BaAgAuF12 (Pmm2)

BaAgAuF12 was modelled from SrAu2F12 (P-4m2; itself a constructed crystal) by replacing Sr by Ba, then replacing 50% of the Au by Ag in an ordered pattern.

Method
The geometry is from HSE06+D3 (VASP, 520 eV cutoff) under symmetry constraints. Values from r2SCAN+D3(BJ) (VASP) and the machine-learned potential PET-MAD-S 1.6+D3(BJ) follow a separate relaxation.

Computing times, on virtual CPUs of a shared Intel Xeon server
Method | k-points | One run
HSE06+D3 (VASP) | 3×3×3 | 13 min on 16 CPUs
r2SCAN+D3(BJ) (VASP) | 4×4×4 | 3.9 min on 6 CPUs
r2SCAN+D4 (VASP) | 4×4×4 | 9.2 min on 4 CPUs
mBEEF (VASP) | 4×4×4 | 7.9 min on 4 CPUs
MN12-SX (VASP) | 3×3×2 | 5.1 min on 16 CPUs
PET-MAD-S 1.6+D3(BJ) | n/a | under 1 s on 1 CPU
One run is the wall time to compute the 15-atom cell from scratch, at fixed geometry with those k-points, plus any analysis of its bands, orbitals and charges, which differs between methods. Semilocal runs correct the energies, forces and stresses of HSE06+D3 (VASP) for a coarse k-mesh, and a single run's time leaves them out.

HSE06+D3 (VASP): In tests on layered crystals, this functional mostly had a layer's own lattice within 1%, but put the layers 2 to 3% too far apart. The HSE06+D3 k-mesh is coarse, which can put its gap about 0.05 eV off.

Structure
data_BaAgAuF12
_symmetry_space_group_name_H-M 'Pmm2'
_symmetry_Int_Tables_number 25
_cell_length_a 5.869
_cell_length_b 6.779
_cell_length_c 6.557
_cell_angle_alpha 90
_cell_angle_beta 90
_cell_angle_gamma 90
loop_
_atom_site_label
_atom_site_fract_x
_atom_site_fract_y
_atom_site_fract_z
F1 0.5 0 0.4409
F2 0 0.5 0.5561
F3 0.5 0 0.0145
F4 0 0.5 0.9769
F5 0.2644 0.1882 0.734
F6 0.2185 0.292 0.2613
Ba1 0 0 0.0381
Ag1 0.5 0 0.7241
Au1 0 0.5 0.2682

Stability
At 0 K, PET-MAD-S 1.6+D3(BJ) finds it unstable against strain.

Properties
Band gap (eV): HSE06+D3 gives 2.73, r2SCAN+D3(BJ) gives 0.94
Formation energy (eV/atom): r2SCAN+D3(BJ) gives −1.599, PET-MAD-S 1.6+D3(BJ) gives −1.595
Volume per atom (Å³): HSE06+D3 gives 17.39, r2SCAN+D3(BJ) gives 16.39, PET-MAD-S 1.6+D3(BJ) gives 16.51
Harmonic-mean electron mass (m_e): r2SCAN+D3(BJ) gives 1.207

In HSE06+D3 the valence edge is mainly F p and Au d; the conduction edge is mainly F p and Ag d. mBEEF in the program VASP disagrees on the harmonic-mean electron mass, giving 1.813 m_e. Local-orbital vdW-DF-cx in the program SIESTA disagrees on the band gap, giving 0.21 eV.